Relaxed structures from a DFT study of B on Se's site in free-standing monolayer InSe

They can include metastable forms and reference structures, such as a clean host or a free molecule. Learned potentials proposed many of the starting structures, and made any amorphous part.

A slab (BIn72Se71, charge -1), relaxed in r2SCAN+rVV10:
144
Lattice="24.0428 0 0 -12.0214 20.8217 0 0 0 21" pbc="T T F"
Se 3.994 2.314 7.813
Se 8.011 2.314 7.818
Se 12.021 2.313 7.816
Se 16.03 2.314 7.818
Se 20.047 2.313 7.812
Se -1.998 5.774 7.811
Se 1.998 5.775 7.813
Se 6.003 5.78 7.821
Se 10.015 5.784 7.815
Se 14.025 5.784 7.814
Se 18.038 5.78 7.82
Se 0 9.242 7.834
Se -4.007 9.251 7.819
Se 4.006 9.252 7.821
Se 8.013 9.253 7.816
Se 12.02 9.254 7.814
Se 16.028 9.252 7.814
Se -6.011 12.724 7.816
Se -2.003 12.722 7.82
Se 2.003 12.722 7.821
Se 6.01 12.724 7.819
Se 10.017 12.725 7.816
Se 14.023 12.725 7.815
Se -8.017 16.196 7.818
Se -4.009 16.195 7.819
Se 0 16.194 7.821
Se 4.008 16.195 7.821
Se 8.015 16.196 7.82
Se 12.02 16.201 7.821
Se -10.028 19.676 7.815
Se -6.022 19.671 7.831
Se -2.006 19.665 7.819
Se 2.005 19.665 7.82
Se 6.021 19.67 7.833
Se 10.025 19.675 7.816
Se -0.001 2.315 7.913
In 3.978 0.015 9.104
In 8.005 0.002 9.094
In 12.02 -0.001 9.092
In 16.035 0.002 9.095
In 20.062 0.015 9.105
In 5.984 3.456 9.09
In 10.012 3.468 9.09
In 14.029 3.468 9.089
In 18.058 3.455 9.089
In -3.982 6.924 9.09
In -0.001 6.908 9.105
In 3.981 6.925 9.092
In 8.003 6.934 9.09
In 12.021 6.938 9.088
In 16.038 6.934 9.088
In -6.008 10.407 9.089
In -2.003 10.403 9.096
In 2.001 10.403 9.098
In 6.006 10.408 9.093
In 10.015 10.411 9.089
In 14.026 10.411 9.088
In -8.016 13.886 9.089
In -4.008 13.881 9.091
In -0.001 13.878 9.095
In 4.006 13.88 9.095
In 8.014 13.886 9.092
In 12.02 13.892 9.09
In -10.02 17.381 9.09
In -6.018 17.357 9.094
In -2.007 17.352 9.093
In 2.005 17.352 9.095
In 6.016 17.356 9.097
In 10.018 17.38 9.092
In 2.022 3.483 9.202
In 22.019 3.482 9.202
In 12.019 20.805 9.206
In 3.977 0.017 11.897
In 8.007 0.003 11.878
In 12.021 -0.001 11.877
In 16.034 0.004 11.879
In 20.066 0.018 11.898
In 5.988 3.462 11.875
In 10.014 3.467 11.873
In 14.027 3.467 11.873
In 18.054 3.462 11.874
In -3.989 6.924 11.874
In -0.001 6.904 11.898
In 3.989 6.924 11.876
In 8.006 6.936 11.873
In 12.021 6.938 11.872
In 16.035 6.936 11.871
In -6.008 10.408 11.873
In -2.005 10.402 11.88
In 2.003 10.402 11.882
In 6.007 10.408 11.876
In 10.016 10.411 11.873
In 14.026 10.411 11.872
In -8.014 13.884 11.873
In -4.008 13.88 11.877
In -0.001 13.878 11.879
In 4.006 13.88 11.88
In 8.013 13.884 11.876
In 12.021 13.888 11.873
In -10.022 17.372 11.874
In -6.018 17.355 11.878
In -2.007 17.352 11.878
In 2.005 17.352 11.879
In 6.017 17.355 11.881
In 10.022 17.373 11.876
In 0.001 0.125 12.032
In -1.894 3.406 12.025
In 1.893 3.406 12.025
B 0 2.313 12.461
Se 8.018 2.317 13.148
Se 12.021 2.314 13.149
Se 16.024 2.318 13.148
Se 6.011 5.783 13.147
Se 10.018 5.784 13.147
Se 14.024 5.784 13.146
Se 18.031 5.783 13.144
Se -4.014 9.254 13.148
Se -0.001 9.25 13.148
Se 8.016 9.253 13.148
Se 12.021 9.253 13.147
Se 16.027 9.253 13.146
Se -6.012 12.723 13.149
Se 10.018 12.722 13.148
Se 14.024 12.723 13.146
Se -8.016 16.187 13.148
Se 12.021 16.193 13.146
Se -6.013 19.665 13.147
Se 6.012 19.666 13.148
Se 4.034 2.314 13.188
Se 20.008 2.315 13.188
Se -2.019 5.805 13.189
Se 2.018 5.806 13.189
Se 4.013 9.254 13.151
Se -2.006 12.724 13.152
Se 2.003 12.724 13.154
Se 6.011 12.723 13.151
Se -4.008 16.194 13.151
Se -0.001 16.194 13.151
Se 4.007 16.194 13.153
Se 8.015 16.188 13.151
Se -10.005 19.638 13.188
Se 10.004 19.639 13.189
Se -2.004 19.665 13.151
Se 2.003 19.665 13.152

A slab (BIn72Se71, charge -1), relaxed in HSE06:
144
Lattice="24.2335 0 0 -12.1167 20.9868 0 0 0 21" pbc="T T F"
Se 4.027 2.332 7.827
Se 8.075 2.333 7.835
Se 12.116 2.331 7.83
Se 16.159 2.332 7.834
Se 20.207 2.332 7.827
Se -2.013 5.82 7.825
Se 2.014 5.821 7.825
Se 6.051 5.825 7.837
Se 10.095 5.829 7.829
Se 14.138 5.829 7.828
Se 18.183 5.825 7.835
Se -4.038 9.325 7.833
Se 0 9.318 7.846
Se 4.038 9.325 7.835
Se 8.076 9.326 7.83
Se 12.116 9.328 7.827
Se 16.157 9.326 7.827
Se -6.058 12.826 7.829
Se -2.019 12.824 7.833
Se 2.019 12.824 7.834
Se 6.058 12.826 7.832
Se 10.097 12.827 7.83
Se 14.135 12.827 7.828
Se -8.08 16.326 7.834
Se -4.04 16.325 7.833
Se 0 16.323 7.834
Se 4.04 16.324 7.835
Se 8.08 16.326 7.835
Se 12.116 16.332 7.837
Se -10.105 19.833 7.83
Se -6.068 19.827 7.846
Se -2.021 19.822 7.833
Se 2.021 19.821 7.833
Se 6.068 19.826 7.847
Se 10.104 19.832 7.83
Se 0 2.334 7.909
In 4.012 0.016 9.098
In 8.07 0.002 9.088
In 12.117 0 9.084
In 16.163 0.002 9.088
In 20.221 0.016 9.098
In 6.03 3.483 9.084
In 10.092 3.495 9.083
In 14.141 3.495 9.082
In 18.203 3.482 9.083
In -4.011 6.979 9.082
In 0 6.965 9.095
In 4.011 6.979 9.084
In 8.067 6.99 9.082
In 12.117 6.993 9.079
In 16.166 6.99 9.08
In -6.054 10.491 9.081
In -2.018 10.486 9.087
In 2.018 10.486 9.089
In 6.054 10.491 9.084
In 10.095 10.495 9.08
In 14.138 10.495 9.078
In -8.078 13.997 9.081
In -4.039 13.992 9.083
In 0 13.989 9.086
In 4.039 13.992 9.086
In 8.078 13.997 9.084
In 12.117 14.004 9.081
In -10.099 17.521 9.084
In -6.064 17.495 9.088
In -2.022 17.49 9.086
In 2.022 17.491 9.086
In 6.064 17.495 9.09
In 10.098 17.521 9.085
In 2.031 3.507 9.192
In 22.203 3.506 9.194
In 12.116 20.978 9.197
In 4.01 0.017 11.905
In 8.071 0.004 11.887
In 12.117 0 11.883
In 16.162 0.004 11.887
In 20.224 0.018 11.905
In 6.033 3.489 11.883
In 10.094 3.495 11.881
In 14.14 3.495 11.879
In 18.201 3.489 11.882
In -4.019 6.977 11.88
In 0 6.961 11.903
In 4.018 6.977 11.883
In 8.07 6.991 11.88
In 12.117 6.994 11.877
In 16.163 6.991 11.877
In -6.054 10.491 11.878
In -2.019 10.486 11.885
In 2.019 10.486 11.887
In 6.054 10.491 11.882
In 10.096 10.494 11.878
In 14.138 10.494 11.877
In -8.077 13.995 11.879
In -4.039 13.991 11.883
In 0 13.989 11.885
In 4.039 13.991 11.885
In 8.077 13.996 11.882
In 12.117 14 11.879
In -10.103 17.514 11.883
In -6.065 17.493 11.886
In -2.022 17.49 11.885
In 2.021 17.49 11.885
In 6.065 17.493 11.888
In 10.103 17.515 11.884
In 0 0.132 12.037
In -1.903 3.431 12.032
In 1.903 3.432 12.029
B 0 2.331 12.46
Se 8.081 2.336 13.134
Se 12.117 2.333 13.134
Se 16.153 2.337 13.133
Se 6.058 5.829 13.132
Se 10.098 5.831 13.131
Se 14.136 5.831 13.13
Se 18.175 5.83 13.129
Se -4.044 9.327 13.131
Se -0.001 9.325 13.133
Se 4.043 9.327 13.134
Se 8.079 9.327 13.132
Se 12.117 9.327 13.129
Se 16.155 9.327 13.129
Se -6.059 12.824 13.133
Se -2.02 12.825 13.136
Se 2.019 12.825 13.138
Se 6.059 12.825 13.136
Se 10.098 12.824 13.132
Se 14.136 12.824 13.13
Se -8.08 16.318 13.133
Se -4.039 16.322 13.136
Se 0 16.323 13.136
Se 4.039 16.323 13.138
Se 8.08 16.319 13.135
Se 12.117 16.323 13.132
Se -6.06 19.822 13.134
Se -2.019 19.821 13.137
Se 2.019 19.821 13.137
Se 6.06 19.822 13.135
Se 4.06 2.334 13.173
Se 20.172 2.334 13.174
Se -2.032 5.848 13.172
Se 2.031 5.848 13.173
Se -10.086 19.8 13.174
Se 10.086 19.8 13.175

A slab (BIn72Se71, charge -2, net moment 1 μB), relaxed in r2SCAN+rVV10:
144
Lattice="24.0428 0 0 -12.0214 20.8217 0 0 0 21" pbc="T T F"
Se 3.977 2.311 7.814
Se 8.005 2.313 7.798
Se 12.021 2.313 7.791
Se 16.035 2.313 7.797
Se 20.063 2.311 7.812
Se -1.988 5.76 7.81
Se 1.986 5.759 7.811
Se 5.993 5.773 7.807
Se 10.012 5.783 7.787
Se 14.029 5.782 7.787
Se 18.048 5.774 7.808
Se -4.005 9.246 7.797
Se -0.001 9.234 7.827
Se 4.002 9.246 7.798
Se 8.011 9.249 7.785
Se 16.031 9.25 7.786
Se 12.021 9.253 7.782
Se -6.011 12.724 7.79
Se -2.004 12.72 7.796
Se 2.002 12.72 7.795
Se 6.009 12.724 7.789
Se 10.019 12.728 7.785
Se 14.023 12.728 7.786
Se -8.019 16.201 7.797
Se -4.011 16.197 7.796
Se -0.001 16.194 7.799
Se 4.009 16.197 7.796
Se 8.018 16.201 7.796
Se 12.021 16.213 7.807
Se -10.031 19.691 7.813
Se -6.029 19.675 7.826
Se -2.008 19.666 7.796
Se 2.006 19.666 7.798
Se 6.026 19.675 7.827
Se 10.029 19.69 7.809
Se -0.001 2.314 8.02
In 3.963 0.024 9.113
In 8 0.003 9.078
In 12.02 -0.001 9.067
In 16.04 0.005 9.079
In 20.079 0.023 9.112
In 5.963 3.443 9.079
In 18.078 3.442 9.078
In 10.007 3.465 9.063
In 14.035 3.465 9.063
In -3.96 6.912 9.078
In -0.001 6.889 9.112
In 3.959 6.912 9.078
In 7.993 6.928 9.062
In 12.021 6.935 9.055
In 16.048 6.929 9.063
In -6.002 10.404 9.062
In -2.002 10.397 9.077
In 2 10.398 9.077
In 6.001 10.404 9.061
In 10.013 10.413 9.053
In 14.029 10.413 9.055
In -8.016 13.893 9.062
In -4.008 13.881 9.066
In -0.001 13.875 9.069
In 4.006 13.881 9.065
In 8.014 13.892 9.06
In 12.021 13.904 9.061
In -10.019 17.405 9.078
In -6.022 17.36 9.077
In -2.009 17.354 9.069
In 2.008 17.354 9.07
In 6.02 17.36 9.078
In 10.017 17.405 9.077
In 2.032 3.489 9.312
In 22.006 3.489 9.31
In 12.018 20.785 9.31
In 10.011 3.466 11.845
In 14.032 3.466 11.845
In 7.998 6.931 11.844
In 12.021 6.937 11.838
In 16.043 6.932 11.845
In -6.005 10.407 11.845
In 6.004 10.407 11.843
In 10.014 10.412 11.837
In 14.027 10.412 11.838
In -8.015 13.888 11.844
In 4.007 13.88 11.85
In 8.013 13.889 11.843
In 12.021 13.899 11.844
In 3.964 0.024 11.912
In 8.005 0.006 11.862
In 12.02 0 11.851
In 16.036 0.007 11.863
In 20.079 0.024 11.911
In 18.073 3.449 11.863
In 5.969 3.45 11.864
In -3.969 6.914 11.863
In -0.001 6.89 11.911
In 3.968 6.913 11.863
In -2.006 10.4 11.861
In 2.005 10.4 11.861
In -4.008 13.88 11.851
In 0 13.875 11.854
In -10.022 17.397 11.863
In -6.021 17.355 11.861
In -2.009 17.354 11.854
In 2.008 17.353 11.855
In 6.02 17.355 11.862
In 10.021 17.399 11.862
In 0 0.221 12.143
In -1.812 3.361 12.142
In 1.811 3.359 12.145
B -0.001 2.313 12.853
Se 8.028 2.32 13.128
Se 12.021 2.317 13.119
Se 16.014 2.32 13.13
Se 6.012 5.785 13.124
Se 10.019 5.787 13.114
Se 14.022 5.787 13.115
Se 18.03 5.784 13.122
Se -4.021 9.262 13.128
Se -0.001 9.269 13.131
Se 4.02 9.262 13.126
Se 8.017 9.254 13.114
Se 12.02 9.254 13.11
Se 16.024 9.254 13.115
Se -6.014 12.722 13.119
Se -2.006 12.728 13.128
Se 2.006 12.729 13.128
Se 6.013 12.723 13.117
Se 10.018 12.721 13.113
Se 14.022 12.721 13.114
Se -8.014 16.179 13.128
Se -4.005 16.19 13.127
Se -0.001 16.194 13.122
Se 4.004 16.19 13.128
Se 8.013 16.179 13.127
Se 12.02 16.192 13.122
Se -5.998 19.656 13.133
Se -1.999 19.664 13.128
Se 1.998 19.664 13.128
Se 5.997 19.657 13.132
Se 4.066 2.303 13.217
Se 19.978 2.303 13.215
Se -2.025 5.84 13.218
Se 2.023 5.84 13.218
Se -9.981 19.619 13.216
Se 9.979 19.619 13.218

A slab (BIn72Se71, charge -2, net moment 1 μB), relaxed in r2SCAN+rVV10:
144
Lattice="24.0428 0 0 -12.0214 20.8217 0 0 0 21" pbc="T T F"
Se 4.148 2.28 7.497
Se -9.918 19.563 7.5
Se 0.105 2.254 7.712
Se 1.975 5.883 7.687
Se -5.944 19.627 7.706
Se 9.918 19.64 7.683
Se 8.094 2.317 7.754
Se 6.023 5.8 7.759
Se 10.062 5.786 7.815
Se 12.053 9.238 7.84
Se 4.009 9.279 7.809
Se 8.027 9.259 7.802
Se 1.999 12.718 7.841
Se 6.011 12.726 7.812
Se 10.022 12.713 7.802
Se 14.046 12.688 7.816
Se -7.976 16.127 7.753
Se -3.968 16.153 7.802
Se 0.022 16.184 7.845
Se 4.012 16.204 7.841
Se 7.995 16.183 7.811
Se 12.015 16.178 7.76
Se -1.947 19.654 7.801
Se 12.105 2.32 7.861
Se 14.096 5.772 7.914
Se -0.02 9.214 7.906
Se 16.075 9.2 7.914
Se -5.973 12.651 7.862
Se -1.993 12.673 7.886
Se 2.056 19.685 7.886
Se 6.037 19.704 7.905
Se 16.17 2.334 7.995
Se 18.125 5.732 8.013
Se -3.953 9.124 7.996
Se 20.326 2.387 8.32
Se -1.923 5.498 8.319
In 3.993 0.011 8.846
In 2.184 3.472 8.886
In 12.108 20.667 8.886
In 6 3.431 8.957
In 3.969 6.917 9.026
In -5.998 17.34 9.017
In -9.987 17.382 8.958
In 10.022 17.399 9.025
In -3.99 20.818 9.017
In 12.045 0 9.123
In 10.056 3.465 9.084
In 8.017 6.928 9.056
In 12.053 6.927 9.125
In 2 10.393 9.117
In 6.012 10.408 9.082
In 10.03 10.405 9.085
In 14.054 10.393 9.125
In -7.989 13.854 9.085
In -3.993 13.862 9.124
In 0.005 13.869 9.129
In 4.012 13.88 9.098
In 8.019 13.882 9.083
In 12.035 13.887 9.057
In -1.994 17.348 9.09
In 2.018 17.355 9.128
In 6.026 17.366 9.117
In 16.074 0.001 9.218
In 14.101 3.456 9.187
In 0.08 6.902 9.242
In 16.105 6.898 9.225
In -5.96 10.355 9.187
In -1.98 10.374 9.217
In 8.09 20.772 9.241
In 18.172 3.456 9.371
In -3.923 6.829 9.373
In -1.459 3.159 9.72
In 3.892 0.069 11.647
In -0.151 0.305 11.638
In 1.668 3.448 11.638
B -0.433 2.566 11.715
In 5.854 3.449 11.746
In -10.076 17.499 11.747
In 7.958 0.019 11.798
In 3.931 6.896 11.815
In 7.984 6.927 11.838
In 12.019 13.917 11.839
In -6.054 17.392 11.799
In 10.021 17.443 11.814
In 11.989 0.005 11.907
In 9.955 3.467 11.866
In 12.01 6.938 11.909
In 1.993 10.415 11.902
In 5.998 10.403 11.865
In 10.011 10.416 11.87
In 14.023 10.425 11.909
In -8.042 13.94 11.867
In -4.026 13.909 11.908
In -0.009 13.889 11.914
In 4.004 13.884 11.883
In 8.017 13.898 11.865
In -2.032 17.37 11.875
In 1.994 17.357 11.913
In 6.003 17.36 11.903
In 16.03 0.003 12.003
In 20.032 0.027 12.036
In 13.997 3.458 11.969
In -0.025 6.931 12.037
In 16.05 6.93 12.012
In -6.013 10.443 11.969
In -2.004 10.412 12.003
In 18.047 3.468 12.148
In -3.995 6.931 12.149
Se 3.801 2.344 12.943
Se -10.147 19.832 12.941
Se -6.126 19.733 12.995
Se 7.897 2.331 13.06
Se 2.018 5.688 13.127
Se 5.972 5.75 13.054
Se 9.979 5.783 13.143
Se 4.009 9.222 13.122
Se 8.008 9.241 13.128
Se 6.018 12.722 13.142
Se 10.027 12.738 13.13
Se 14.008 12.761 13.143
Se 8.045 16.212 13.121
Se 12.033 16.247 13.055
Se -8.086 16.29 13.061
Se -4.064 16.25 13.132
Se -2.078 19.689 13.132
Se 10.109 19.703 13.128
Se 11.938 2.316 13.183
Se 13.986 5.79 13.225
Se 12.004 9.265 13.167
Se 16.005 9.288 13.226
Se 2.01 12.741 13.173
Se -6.053 12.797 13.183
Se -2.022 12.776 13.206
Se -0.033 16.216 13.169
Se 3.997 16.182 13.174
Se 1.951 19.657 13.205
Se 15.94 2.3 13.301
Se -4.038 9.341 13.301
Se 0.035 9.313 13.256
Se 5.978 19.607 13.256
Se 17.988 5.811 13.398
Se 19.873 2.2 13.496
In -1.614 3.247 13.503
Se -1.985 5.984 13.499

A slab (BIn72Se71, charge +2, net moment 1 μB), relaxed in HSE06:
144
Lattice="24.2335 0 0 -12.1167 20.9868 0 0 0 21" pbc="T T F"
Se -0.114 2.189 7.302
Se 4.371 2.207 7.463
Se -9.992 19.676 7.607
Se -5.917 19.721 7.71
Se 8.182 2.34 7.842
Se -8.024 16.226 7.836
Se 12.088 16.254 7.836
In 2.111 3.225 7.864
Se 6.06 5.923 7.926
Se -3.968 16.235 7.922
Se 8.026 16.272 7.949
Se 9.952 19.744 7.894
Se -1.935 19.785 7.91
Se 12.206 2.332 7.983
Se 10.139 5.844 7.975
Se 14.195 5.821 8.045
Se 8.071 9.34 8.02
Se 12.137 9.316 8.002
Se -6.008 12.739 7.997
Se 6.031 12.778 8.023
Se 10.082 12.798 7.967
Se 14.156 12.775 7.957
Se 0.041 16.264 7.998
Se 4.037 16.287 8.018
Se 2.067 19.808 8.009
Se 6.056 19.824 7.999
Se 16.277 2.34 8.103
Se 18.241 5.8 8.135
Se 3.996 9.247 8.104
Se 16.201 9.285 8.052
Se -1.976 12.728 8.063
Se 2.021 12.731 8.101
Se -3.97 9.213 8.177
Se 0.05 9.175 8.18
Se 20.417 2.39 8.303
Se -1.922 5.665 8.334
In 12.176 20.847 8.66
In -7.964 20.856 8.862
In 6.175 3.54 9.042
In 14.16 17.382 9.014
In -6.011 17.43 9.079
In 10.087 17.388 9.143
In -3.985 20.962 9.069
In 10.167 3.494 9.196
In 8.142 7.008 9.241
In -8.046 13.937 9.19
In 8.069 13.956 9.241
In 12.126 13.954 9.178
In -1.989 17.46 9.196
In 6.052 17.477 9.249
In 0.035 20.977 9.226
In 14.197 3.491 9.297
Se 2.078 5.343 9.291
In 12.157 6.995 9.265
In 16.183 6.982 9.344
In -6.033 10.451 9.327
In 6.053 10.477 9.304
In 10.12 10.489 9.255
In 14.159 10.471 9.262
In -4.014 13.942 9.252
In 0.011 13.964 9.309
In 4.039 13.969 9.299
In 2.027 17.472 9.266
In 4.056 20.969 9.306
In 8.03 20.961 9.313
In -1.541 3.257 9.397
In 18.255 3.502 9.424
In -1.978 10.45 9.39
In 2.029 10.443 9.422
In 20.209 6.907 9.47
In 4.31 7.058 9.51
In -0.182 7.044 9.676
B -0.41 2.696 11.348
In 3.979 0.081 11.632
In -0.166 0.414 11.651
In 1.574 3.772 11.691
In 6.011 3.574 11.836
In 14.074 17.545 11.806
In 8.03 0.02 11.866
In -6.103 17.548 11.878
In 10.112 17.509 11.934
In 12.084 0.006 12.025
In 10.064 3.502 11.997
In -8.1 14.042 11.992
In 8.091 14.018 12.043
In 12.119 14.014 11.982
In -2.048 17.513 11.996
In 14.106 3.499 12.099
In 8.088 7.001 12.052
In 12.116 7.006 12.066
In 16.125 7.018 12.147
In 6.06 10.517 12.115
In 10.111 10.511 12.056
In 14.131 10.515 12.064
In 18.147 10.534 12.127
In -4.072 14.037 12.051
In -0.021 14.025 12.108
In 4.043 14.012 12.096
In 1.999 17.5 12.067
In 6.049 17.502 12.053
In 4.015 20.979 12.109
In 8.005 20.979 12.102
In 18.115 3.546 12.216
In -2.027 10.546 12.196
In 2.014 10.52 12.226
In 20.128 7.004 12.272
In 4.09 7.058 12.291
In -0.09 7.118 12.465
Se 3.718 2.503 12.643
In -1.952 3.455 12.782
Se -10.275 20.057 12.755
Se -6.214 19.942 13.037
Se 10.234 19.944 13.039
Se 7.949 2.339 13.132
Se -8.151 16.451 13.133
Se -4.124 16.415 13.22
Se 12.146 16.394 13.177
Se -2.118 19.864 13.21
Se 12.048 2.33 13.292
Se 6.109 5.748 13.33
Se 10.087 5.812 13.287
Se 8.092 9.324 13.313
Se 12.114 9.34 13.318
Se -6.103 12.904 13.311
Se 6.085 12.861 13.336
Se 10.121 12.862 13.281
Se 14.129 12.88 13.265
Se -0.049 16.375 13.314
Se 4.036 16.351 13.325
Se 8.125 16.382 13.262
Se 1.966 19.831 13.321
Se 16.103 2.315 13.39
Se 1.996 5.783 13.356
Se 14.1 5.829 13.359
Se -4.067 9.379 13.424
Se 16.127 9.363 13.371
Se -2.067 12.908 13.37
Se 2.015 12.886 13.382
Se 6.035 19.801 13.375
Se 20.098 2.274 13.505
Se 18.102 5.853 13.496
Se 4.064 9.388 13.484
Se -0.021 9.469 13.582
Se -2.104 5.899 13.698

A slab (BIn72Se71, charge +1), relaxed in HSE06:
144
Lattice="24.2335 0 0 -12.1167 20.9868 0 0 0 21" pbc="T T F"
Se -0.085 2.12 7.407
Se -9.998 19.65 7.473
Se 4.273 2.229 7.611
Se 9.965 19.724 7.667
Se -5.964 19.751 7.719
Se 8.155 2.333 7.812
Se 6.088 5.883 7.836
Se -8.027 16.229 7.798
Se 12.1 16.261 7.781
Se 12.196 2.334 7.926
In 2.039 3.357 7.933
Se 10.139 5.835 7.905
Se 8.081 9.334 7.914
Se 12.14 9.31 7.923
Se -6.015 12.742 7.932
Se 6.036 12.795 7.913
Se 10.087 12.797 7.878
Se 14.156 12.775 7.88
Se -3.987 16.257 7.862
Se 0.022 16.287 7.92
Se 4.027 16.302 7.915
Se 8.025 16.269 7.853
Se -1.964 19.801 7.862
Se 2.059 19.823 7.936
Se 6.058 19.832 7.915
Se 16.284 2.346 8.029
Se 14.196 5.818 7.977
Se 4.019 9.299 7.973
Se 16.198 9.279 7.982
Se -1.998 12.753 7.972
Se 2.011 12.774 7.966
Se 18.25 5.789 8.075
Se 1.995 5.886 8.098
Se -3.982 9.202 8.082
Se 0.001 9.239 8.06
Se 20.463 2.392 8.311
Se -1.946 5.609 8.304
In 12.18 20.683 8.779
In -8.081 20.812 8.862
In 6.164 3.541 9.034
In -6.027 17.441 9.044
In 14.16 17.434 8.956
In 10.076 17.453 9.021
In -4.013 20.964 9.049
In 10.152 3.492 9.138
In 8.127 7.008 9.15
In 16.178 13.94 9.129
In 8.071 13.965 9.143
In 12.124 13.964 9.1
In -2.005 17.471 9.134
In 6.055 17.48 9.145
In 14.204 3.486 9.225
In 4.164 6.998 9.239
In 12.154 6.991 9.189
In -6.027 10.445 9.245
In 6.065 10.489 9.188
In 10.117 10.491 9.162
In 14.157 10.474 9.183
In -4.024 13.958 9.179
In 0.004 13.973 9.208
In 4.037 13.978 9.183
In 2.026 17.48 9.178
In 8.12 20.9 9.181
In 0.025 20.977 9.163
In 4.068 20.973 9.225
In 16.194 6.972 9.27
In -2.006 10.467 9.295
In 2.018 10.472 9.261
In -1.473 3.222 9.446
In 18.274 3.485 9.364
In 20.224 6.905 9.405
In -0.08 7.005 9.453
B -0.406 2.614 11.435
In -0.135 0.306 11.502
In 3.932 0.002 11.648
In 8.027 0.014 11.845
In 6.02 3.568 11.821
In -6.102 17.532 11.843
In -10.165 17.614 11.761
In 10.108 17.558 11.823
In 10.062 3.5 11.939
In -8.112 14.046 11.926
In 8.088 14.019 11.942
In 12.115 14.025 11.898
In -2.049 17.509 11.934
In 6.054 17.502 11.948
In 12.088 0.002 11.962
In 14.113 3.495 12.025
In 1.536 3.561 12.029
In 4.061 7.011 12.031
In 8.086 7.011 11.955
In 12.112 7.006 11.989
In -6.085 10.536 12.044
In 6.065 10.513 11.99
In 10.105 10.516 11.962
In 14.126 10.52 11.984
In -4.069 14.033 11.978
In -0.015 14.017 12.007
In 4.041 14.009 11.982
In 2.007 17.499 11.977
In 4.029 20.982 12.025
In 8.063 20.956 11.981
In 18.118 3.543 12.149
In 16.13 7.015 12.073
In -2.04 10.541 12.095
In 2.011 10.523 12.06
In 20.125 7.027 12.2
In -0.057 7.078 12.246
Se 3.796 2.417 12.746
In -1.943 3.492 12.78
Se -10.278 20.034 12.87
Se -6.194 19.911 13.02
Se 10.238 19.928 13.017
Se 7.968 2.341 13.109
Se -8.164 16.442 13.072
Se 8.125 16.378 13.148
Se 12.125 16.399 13.073
Se 12.055 2.33 13.224
Se 6.073 5.801 13.213
Se 10.077 5.822 13.211
Se 8.086 9.331 13.218
Se 12.107 9.343 13.232
Se -6.105 12.902 13.233
Se 6.075 12.851 13.224
Se 10.113 12.861 13.189
Se 14.116 12.877 13.193
Se 4.042 16.342 13.223
Se -4.109 16.397 13.17
Se -0.036 16.363 13.225
Se 1.98 19.825 13.24
Se -2.101 19.854 13.163
Se 16.1 2.311 13.323
Se 2.019 5.814 13.283
Se 14.098 5.829 13.281
Se 4.049 9.332 13.273
Se 16.124 9.367 13.287
Se -2.053 12.899 13.281
Se 2.021 12.868 13.267
Se 6.057 19.804 13.261
Se 20.098 2.26 13.405
Se 18.106 5.856 13.427
Se -4.074 9.399 13.358
Se -0.005 9.429 13.401
Se -2.074 5.972 13.593
